Relaxed structures: YLu2TaO7

In YLu2TaO7, a fraction x of the Y atoms was replaced by Sc. Every composition used one cell of 22 atoms with 2 of these sites, and the atoms and the lattice relaxed.

YLu2TaO7 (Cmcm), relaxed in GAM (VASP):
{"group": "Cmcm", "cell": {"a": 7.465, "b": 10.505, "c": 7.485}, "sites": [["Lu", "8g", 0.234, 0.2657, 0.75], ["O", "4c", 0, 0.1309, 0.25], ["O", "4c", 0, 0.1404, 0.75], ["O", "4c", 0, 0.4337, 0.75], ["O", "16h", 0.1954, 0.3745, 0.0331], ["Ta", "4b", 0, 0.5, 0], ["Y", "4a", 0, 0, 0]]}

YScLu4Ta2O14 (C2/m), unstable to distortion according to a learned potential, relaxed in PBEsol (our DFT code):
{"group": "C2/m", "cell": {"a": 10.257, "b": 7.28, "c": 7.296, "beta": 90.3}, "sites": [["Lu", "8j", 0.2323, 0.2683, 0.7454], ["O", "4i", 0.0738, 0.5, 0.7509], ["O", "4i", 0.1271, 0, 0.7364], ["O", "4i", 0.1364, 0, 0.263], ["O", "8j", 0.126, 0.3018, 0.4648], ["O", "8j", 0.126, 0.2987, 0.0354], ["Sc", "2c", 0, 0, 0.5], ["Ta", "2b", 0, 0.5, 0], ["Ta", "2d", 0, 0.5, 0.5], ["Y", "2a", 0, 0, 0]]}

YScLu4Ta2O14 (C2/m), unstable to distortion according to a learned potential, relaxed in GAM (VASP):
{"group": "C2/m", "cell": {"a": 10.453, "b": 7.461, "c": 7.404, "beta": 90.31}, "sites": [["Lu", "8j", 0.2335, 0.2667, 0.7452], ["O", "4i", 0.069, 0.5, 0.751], ["O", "4i", 0.126, 0, 0.7367], ["O", "4i", 0.1371, 0, 0.2628], ["O", "8j", 0.1254, 0.3028, 0.0343], ["O", "8j", 0.1257, 0.3066, 0.4661], ["Sc", "2c", 0, 0, 0.5], ["Ta", "2b", 0, 0.5, 0], ["Ta", "2d", 0, 0.5, 0.5], ["Y", "2a", 0, 0, 0]]}

YScLu4Ta2O14 (C2/m), unstable to distortion according to a learned potential, relaxed in HSE06 (our DFT code):
{"group": "C2/m", "cell": {"a": 10.312, "b": 7.334, "c": 7.318, "beta": 90.29}, "sites": [["Lu", "8j", 0.2333, 0.2676, 0.7452], ["O", "4i", 0.0714, 0.5, 0.7509], ["O", "4i", 0.1262, 0, 0.7359], ["O", "4i", 0.1369, 0, 0.2633], ["O", "8j", 0.1256, 0.3039, 0.4657], ["O", "8j", 0.1256, 0.3008, 0.0346], ["Sc", "2c", 0, 0, 0.5], ["Ta", "2b", 0, 0.5, 0], ["Ta", "2d", 0, 0.5, 0.5], ["Y", "2a", 0, 0, 0]]}

ScLu2TaO7 (Cmcm), unstable to distortion according to a learned potential, relaxed in r2SCAN (our DFT code):
{"group": "Cmcm", "cell": {"a": 7.286, "b": 10.265, "c": 7.243}, "sites": [["Lu", "8g", 0.2321, 0.2677, 0.75], ["O", "4c", 0, 0.1229, 0.25], ["O", "4c", 0, 0.1343, 0.75], ["O", "4c", 0, 0.4254, 0.75], ["O", "16h", 0.2, 0.3746, 0.0353], ["Sc", "4a", 0, 0, 0], ["Ta", "4b", 0, 0.5, 0]]}

ScLu2TaO7 (Cmcm), unstable to distortion according to a learned potential, relaxed in HSE06 (our DFT code):
{"group": "Cmcm", "cell": {"a": 7.305, "b": 10.281, "c": 7.24}, "sites": [["Lu", "8g", 0.2323, 0.2674, 0.75], ["O", "4c", 0, 0.1219, 0.25], ["O", "4c", 0, 0.134, 0.75], ["O", "4c", 0, 0.4263, 0.75], ["O", "16h", 0.1989, 0.3748, 0.0348], ["Sc", "4a", 0, 0, 0], ["Ta", "4b", 0, 0.5, 0]]}
